Relaxed structures: Fm-3m PbTe(100) on C2/c Y2SiO5(10-1)

4 cells of PbTe(100) on 1 of Y2SiO5(10-1), with [001] along [010]; the film is strained by +3.0% and −4.1% in the plane and +0.2% along its normal. The learned potential PET-MAD placed the film on the substrate, for up to three pairs of terminations. DFT then relaxed up to 6 Å on each side of the interface, with the rest of the substrate held and the rest of the film rigid, and the same atoms of each slab alone.

The strained slab of Fm-3m PbTe(100) alone (28 Pb and 28 Te atoms), relaxed in r2SCAN+rVV10:
56
Lattice="6.704 0 0 0 12.4875 0 0 0 33.6" pbc="T T F"
Te 5.12 0.026 7.021
Te 1.763 3.148 7.023
Te 5.113 6.273 7.019
Te 1.761 9.39 7.024
Pb 1.519 0.026 7.19
Pb 4.864 3.149 7.189
Pb 1.513 6.268 7.185
Pb 4.862 9.394 7.186
Pb 5.101 0.025 10.17
Pb 1.736 3.148 10.171
Pb 5.09 6.27 10.168
Pb 1.734 9.394 10.172
Te 1.729 0.025 10.265
Te 5.076 3.148 10.267
Te 1.732 6.272 10.265
Te 5.071 9.387 10.266
Pb 1.679 0.029 13.538
Te 5.031 0.029 13.538
Te 1.679 3.151 13.538
Pb 5.031 3.151 13.538
Pb 1.679 6.273 13.538
Te 5.031 6.273 13.538
Te 1.679 9.395 13.538
Pb 5.031 9.395 13.538
Te 1.679 0.029 16.799
Pb 5.031 0.029 16.799
Pb 1.679 3.151 16.799
Te 5.031 3.151 16.799
Te 1.679 6.273 16.799
Pb 5.031 6.273 16.799
Pb 1.679 9.395 16.799
Te 5.031 9.395 16.799
Pb 1.679 0.029 20.059
Te 5.031 0.029 20.059
Te 1.679 3.151 20.059
Pb 5.031 3.151 20.059
Pb 1.679 6.273 20.059
Te 5.031 6.273 20.059
Te 1.679 9.395 20.059
Pb 5.031 9.395 20.059
Te 1.678 0.022 23.335
Te 5.03 3.144 23.335
Te 1.678 6.266 23.335
Te 5.03 9.388 23.335
Pb 5.052 0.025 23.45
Pb 1.7 3.146 23.45
Pb 5.052 6.268 23.45
Pb 1.7 9.39 23.45
Pb 1.678 0.031 26.407
Pb 5.03 3.153 26.407
Pb 1.678 6.275 26.407
Pb 5.03 9.397 26.407
Te 5.035 0.028 26.581
Te 1.683 3.15 26.581
Te 5.035 6.272 26.581
Te 1.683 9.393 26.581

The interface (80 O, 28 Pb, 16 Si, 28 Te and 32 Y atoms), relaxed in r2SCAN+rVV10:
184
Lattice="6.704 0 0 0 12.4875 0 0 0 56" pbc="T T F"
O 3.948 6.205 7.165
O 6.107 12.444 7.167
O 1.373 5.324 7.603
O 1.976 11.562 7.601
Y 4.15 11.778 7.747
Y 5.903 5.537 7.751
Si 2.784 5.902 8.232
Si 0.568 12.144 8.234
O 6 3.556 8.357
O 4.055 9.799 8.358
Y 1.461 3.179 8.865
Y 1.892 9.421 8.865
O 0.897 0.965 9.172
O 3.217 4.616 9.173
O 2.464 7.208 9.175
O 0.14 10.86 9.18
O 5.678 5.846 9.89
O 4.377 12.091 9.886
O 3.307 2.072 10.006
O 0.044 8.314 10.007
Y 4.96 3.655 10.285
Y 5.098 9.901 10.285
Si 3.933 0.823 10.837
O 0.611 3.321 10.796
Si 6.122 7.066 10.841
O 2.741 9.565 10.796
Y 0.798 1.146 11.462
Y 2.554 7.391 11.464
O 5.234 1.468 11.597
O 4.821 7.712 11.599
O 2.868 0.327 11.956
O 0.482 6.572 11.963
O 2.921 5.271 12.198
O 0.429 11.515 12.198
O 5.29 4.165 12.601
O 4.766 10.408 12.601
Y 0.849 4.43 12.673
Y 2.503 10.674 12.673
Si 3.963 4.789 13.345
Si 6.093 11.032 13.345
O 0.649 2.274 13.416
O 2.703 8.518 13.416
Y 5.062 1.943 13.896
Y 4.994 8.187 13.896
O 3.344 3.474 14.087
O 0.009 9.718 14.087
O 4.334 6.005 14.338
O 5.722 12.249 14.338
O 0.982 4.715 14.925
O 2.37 10.959 14.925
O 3.361 1.002 15.176
O 6.695 7.246 15.176
Y 1.642 2.533 15.367
Y 1.71 8.777 15.367
O 6.055 2.202 15.847
O 4.001 8.446 15.847
Si 0.611 5.932 15.918
Si 2.741 12.175 15.918
Y 5.855 0.046 16.59
Y 4.201 6.29 16.59
O 1.414 0.312 16.662
O 1.938 6.556 16.662
O 6.266 5.444 17.065
O 3.79 11.688 17.065
O 3.79 4.157 17.265
O 6.266 10.4 17.265
O 1.414 3.046 17.667
Y 5.855 3.311 17.74
O 1.938 9.289 17.667
Y 4.201 9.555 17.74
Si 2.741 3.669 18.411
Si 0.611 9.913 18.411
O 6.055 1.155 18.482
O 4.001 7.399 18.482
Y 1.642 0.824 18.963
Y 1.71 7.068 18.963
O 3.361 2.355 19.154
O 6.695 8.599 19.154
O 2.37 4.886 19.404
O 0.982 11.13 19.404
O 5.722 3.596 19.991
O 4.334 9.84 19.991
O 0.009 6.127 20.242
O 3.344 12.37 20.242
Y 5.062 1.414 20.433
Y 4.994 7.658 20.433
O 0.649 1.083 20.913
O 2.703 7.327 20.913
Si 6.093 4.812 20.985
Si 3.963 11.056 20.985
Y 0.835 11.407 21.65
Y 2.518 5.164 21.65
O 4.779 5.432 21.753
O 5.277 11.676 21.754
O 0.467 4.307 22.093
O 2.885 10.55 22.092
O 2.923 2.98 22.306
O 0.43 9.223 22.302
O 5.296 1.908 22.748
O 4.761 8.152 22.749
Y 0.851 2.201 22.803
Y 2.501 8.444 22.804
O 0.71 0.057 23.534
Si 3.973 2.549 23.467
O 2.645 6.3 23.535
Si 6.086 8.793 23.464
Y 4.947 6 24.087
Y 5.114 12.243 24.088
O 3.407 1.316 24.364
O 4.305 3.814 24.403
O 6.655 7.559 24.359
O 5.758 10.057 24.403
O 0.957 2.463 25.085
O 0 5 25.141
O 2.399 8.707 25.087
O 3.355 11.243 25.136
Y 1.637 0.267 25.501
Y 1.72 6.51 25.502
Si 0.433 3.689 26.005
O 3.855 6.013 25.993
Si 2.927 9.934 26.004
O 6.206 12.255 25.994
Y 3.92 4.002 26.564
Y 6.146 10.243 26.563
O 1.714 4.354 26.838
O 1.647 10.599 26.84
O 5.957 3.222 27.022
O 4.108 9.469 27.021
Te 2.547 1.42 28.555
Te 0.821 7.664 28.559
Pb 5.553 1.85 29.147
Pb 1.197 4.683 29.222
Pb 4.517 8.091 29.153
Pb 2.169 10.926 29.217
Te 4.228 5.024 29.521
Te 5.842 11.269 29.515
Te 5.047 1.807 32.531
Te 5 8.057 32.53
Pb 1.878 1.741 32.634
Te 1.465 4.886 32.632
Pb 4.796 4.908 32.606
Pb 1.5 7.983 32.635
Te 1.88 11.13 32.64
Pb 5.343 11.153 32.604
Te 1.675 1.793 35.799
Pb 5.027 1.793 35.799
Pb 1.675 4.915 35.799
Te 5.027 4.915 35.799
Te 1.675 8.037 35.799
Pb 5.027 8.037 35.799
Pb 1.675 11.159 35.799
Te 5.027 11.159 35.799
Pb 1.675 1.793 39.06
Te 5.027 1.793 39.06
Te 1.675 4.915 39.06
Pb 5.027 4.915 39.06
Pb 1.675 8.037 39.06
Te 5.027 8.037 39.06
Te 1.675 11.159 39.06
Pb 5.027 11.159 39.06
Te 1.675 1.793 42.32
Pb 5.027 1.793 42.32
Pb 1.675 4.915 42.32
Te 5.027 4.915 42.32
Te 1.675 8.037 42.32
Pb 5.027 8.037 42.32
Pb 1.675 11.159 42.32
Te 5.027 11.159 42.32
Te 5.027 1.786 45.596
Te 1.675 4.908 45.596
Te 5.027 8.03 45.596
Te 1.675 11.152 45.596
Pb 1.697 1.788 45.712
Pb 5.049 4.91 45.712
Pb 1.697 8.032 45.712
Pb 5.049 11.154 45.712
Pb 5.027 1.795 48.669
Pb 1.675 4.917 48.669
Pb 5.027 8.039 48.669
Pb 1.675 11.16 48.669
Te 1.679 1.791 48.843
Te 5.031 4.913 48.843
Te 1.679 8.035 48.843
Te 5.031 11.157 48.843
